Relaxed structures: C2/c ZrMo2O8(20-1) on Fd-3m Si(111)

1 cell of ZrMo2O8(20-1) on 4 of Si(111), with [112] along [10-1]; the film is strained by +1.6% and −2.2% in the plane and +0.1% along its normal. The learned potential PET-MAD placed the film on the substrate, for up to three pairs of terminations. DFT then relaxed up to 6 Å on each side of the interface, with the rest of the substrate held and the rest of the film rigid, and the same atoms of each slab alone.

The interface (4 H, 14 Mo, 56 O, 64 Si and 7 Zr atoms), relaxed in r2SCAN+rVV10:
145
Lattice="7.6806 0 0 -3.8403 6.6516 0 0 0 60.48" pbc="T T F"
H 0.012 0.006 7.866
H 3.852 0.006 7.866
H -1.909 3.332 7.866
H 1.932 3.332 7.866
Si 0.009 0.004 9.36
Si 3.849 0.004 9.36
Si -1.912 3.33 9.36
Si 1.929 3.33 9.36
Si 1.928 1.111 10.116
Si 5.768 1.111 10.116
Si 0.008 4.437 10.116
Si 3.848 4.437 10.116
Si 1.929 1.112 12.465
Si 5.77 1.112 12.465
Si 0.009 4.438 12.465
Si 3.85 4.438 12.465
Si 0.01 2.22 13.244
Si 3.85 2.22 13.244
Si -1.911 5.546 13.244
Si 1.93 5.546 13.244
Si 0 2.217 15.591
Si 3.84 2.217 15.591
Si -1.92 5.543 15.591
Si 1.92 5.543 15.591
Si 0 0 16.375
Si 3.84 0 16.375
Si -1.92 3.326 16.375
Si 1.92 3.326 16.375
Si 0 0 18.727
Si 3.84 0 18.727
Si -1.92 3.326 18.727
Si 1.92 3.326 18.727
Si 1.92 1.109 19.511
Si 5.76 1.109 19.511
Si 0 4.434 19.511
Si 3.84 4.434 19.511
Si 1.92 1.109 21.862
Si 5.76 1.109 21.862
Si 0 4.434 21.862
Si 3.84 4.434 21.862
Si 0 2.217 22.646
Si 3.84 2.217 22.646
Si -1.92 5.543 22.646
Si 1.92 5.543 22.646
Si 0 2.217 24.998
Si 3.84 2.217 24.998
Si -1.92 5.543 24.998
Si 1.92 5.543 24.998
Si 0 0 25.782
Si 3.84 0 25.782
Si -1.92 3.326 25.782
Si 1.92 3.326 25.782
Si 3.828 0.038 28.126
Si 1.925 3.31 28.139
Si 5.759 3.267 28.12
Si 0.02 0.033 28.162
Si 3.863 4.439 28.832
Si -0.021 4.455 28.786
Si 1.942 1.123 29.047
Si 5.749 1.064 29.005
Si -0.074 4.374 31.088
Si 3.902 4.391 31.153
Si 5.726 0.982 31.428
Si 1.996 1.16 31.477
Si 1.89 5.312 31.922
Si -0.05 2.212 31.975
Si -1.915 5.523 32.059
Si 3.967 2.303 32.249
O 1.901 4.706 33.503
O -0.306 2.595 33.557
O -1.964 5.197 33.708
O 4.207 2.753 33.831
Mo 3.751 4.853 34.417
O 7.01 0.043 34.718
Mo 5.874 1.432 34.727
Zr 0.004 4.516 34.709
O 0.46 6.622 34.886
O -1.216 3.073 35.596
O 1.517 3.916 35.987
O 4.257 4.579 36.032
O 2.004 1.306 36.455
O 4.919 1.598 36.507
O -0.856 5.265 36.513
Mo 3.41 0.402 36.75
Zr 5.54 3.5 37.389
Mo 1.716 3.681 37.79
O -0.149 3.049 38.006
O 3.484 3.214 38.137
O 1.625 5.252 38.355
O 3.577 0.542 38.525
O -2.22 5.111 38.714
O 7.522 0.26 39.275
O 5.617 2.318 39.288
O 1.573 2.516 39.454
Mo -0.309 1.884 39.688
Zr 3.53 1.996 40.092
Mo -2.152 5.262 40.469
O 4.091 3.919 40.736
O 2.15 0.361 40.884
O -0.757 4.429 40.9
O 4.808 1.016 41.478
O -0.091 1.893 41.455
O 2.565 2.552 42.051
O 1.642 5.142 42.05
O -3.209 5.644 42.208
Mo 3.033 4.3 42.473
Zr 1.188 0.918 42.843
Mo 5.029 1.028 43.243
O 3.148 0.394 43.48
O 6.782 0.598 43.649
O 4.887 2.654 43.651
O 1.047 2.515 44.237
O 3.111 4.504 44.238
O -0.724 4.367 44.809
O -2.629 6.426 44.822
O 1.007 6.624 44.988
Mo -0.874 5.992 45.222
Zr 2.965 6.104 45.625
Mo 1.123 2.718 46.003
O -0.315 1.375 46.27
O 2.518 1.886 46.434
O 1.585 4.469 46.417
O 4.287 5.124 47.008
O -0.656 6 46.988
O 5.85 0.03 47.556
O 4.977 2.657 47.691
O 0.075 3.103 47.752
Mo 6.347 1.755 48.066
Zr 0.672 5.054 48.358
Mo 4.383 5.164 48.767
O 2.635 4.553 49.021
O 0.456 0.168 49.082
O -1.468 4.79 49.213
O 4.373 0.006 49.678
O 6.437 2.027 49.836
O 2.555 1.884 50.339
O 0.643 3.911 50.335
O 4.338 4.109 50.69
Mo 2.435 3.458 50.946
Zr -1.343 3.809 50.983
Mo 0.717 6.601 51.457
O 2.193 5.739 51.696
O -0.701 5.493 52.023
O 4.839 1.545 52.098
O 2.213 3.219 52.603

The strained slab of C2/c ZrMo2O8(20-1) alone (14 Mo, 56 O and 7 Zr atoms), relaxed in r2SCAN+rVV10:
77
Lattice="7.6806 0 0 -3.8403 6.6516 0 0 0 33.6" pbc="T T F"
O 5.873 1.445 6.931
O -2.713 5.083 7.47
O 1.933 4.615 7.733
O 3.936 2.712 8.281
Mo 3.706 4.429 8.416
Mo 5.789 1.352 8.603
Zr 0.241 4.632 8.8
O 4.249 0.036 8.936
O 6.941 0.133 8.988
O -1.068 3.028 9.186
O 4.31 4.608 10.129
O 1.569 3.971 10.156
O 2.038 1.328 10.578
O 4.941 1.663 10.624
O -0.762 5.288 10.579
Mo 3.457 0.459 10.865
Zr 5.565 3.557 11.331
Mo 1.743 3.72 11.944
O -0.137 3.04 12.029
O 3.493 3.238 12.247
O 3.588 0.523 12.633
O 1.616 5.263 12.574
O -2.212 5.067 12.784
O 7.518 0.266 13.343
O 5.613 2.324 13.356
O 1.569 2.523 13.522
Mo -0.313 1.89 13.756
Zr 3.526 2.002 14.16
Mo -2.156 5.268 14.537
O 4.087 3.925 14.804
O 2.146 0.367 14.952
O -0.761 4.436 14.968
O 4.804 1.022 15.546
O -0.094 1.899 15.523
O 2.561 2.559 16.119
O 1.638 5.148 16.118
O -3.213 5.651 16.276
Mo 3.029 4.306 16.541
Zr 1.184 0.924 16.911
Mo 5.025 1.034 17.311
O 3.144 0.4 17.548
O 6.778 0.605 17.718
O 4.883 2.661 17.719
O 1.043 2.521 18.305
O 3.108 4.51 18.306
O -0.728 4.374 18.877
O -2.633 6.432 18.89
O 1.004 6.631 19.056
Mo -0.878 5.998 19.29
Zr 2.961 6.11 19.693
Mo 1.119 2.724 20.071
O -0.319 1.382 20.337
O 2.514 1.892 20.502
O 1.581 4.475 20.485
O 4.283 5.13 21.076
O -0.66 6.007 21.056
O 5.847 0.036 21.624
O 4.973 2.664 21.759
O 0.071 3.11 21.82
Mo 6.343 1.762 22.134
Zr 0.668 5.06 22.426
Mo 4.38 5.17 22.834
O 2.631 4.559 23.089
O 0.452 0.174 23.15
O -1.472 4.796 23.281
O 4.37 0.012 23.746
O 6.434 2.033 23.904
O 2.551 1.891 24.407
O 0.64 3.917 24.403
O 4.334 4.115 24.758
Mo 2.431 3.464 25.014
Zr -1.347 3.815 25.051
Mo 0.713 6.607 25.525
O 2.189 5.745 25.764
O -0.705 5.499 26.091
O 4.835 1.551 26.166
O 2.209 3.225 26.671
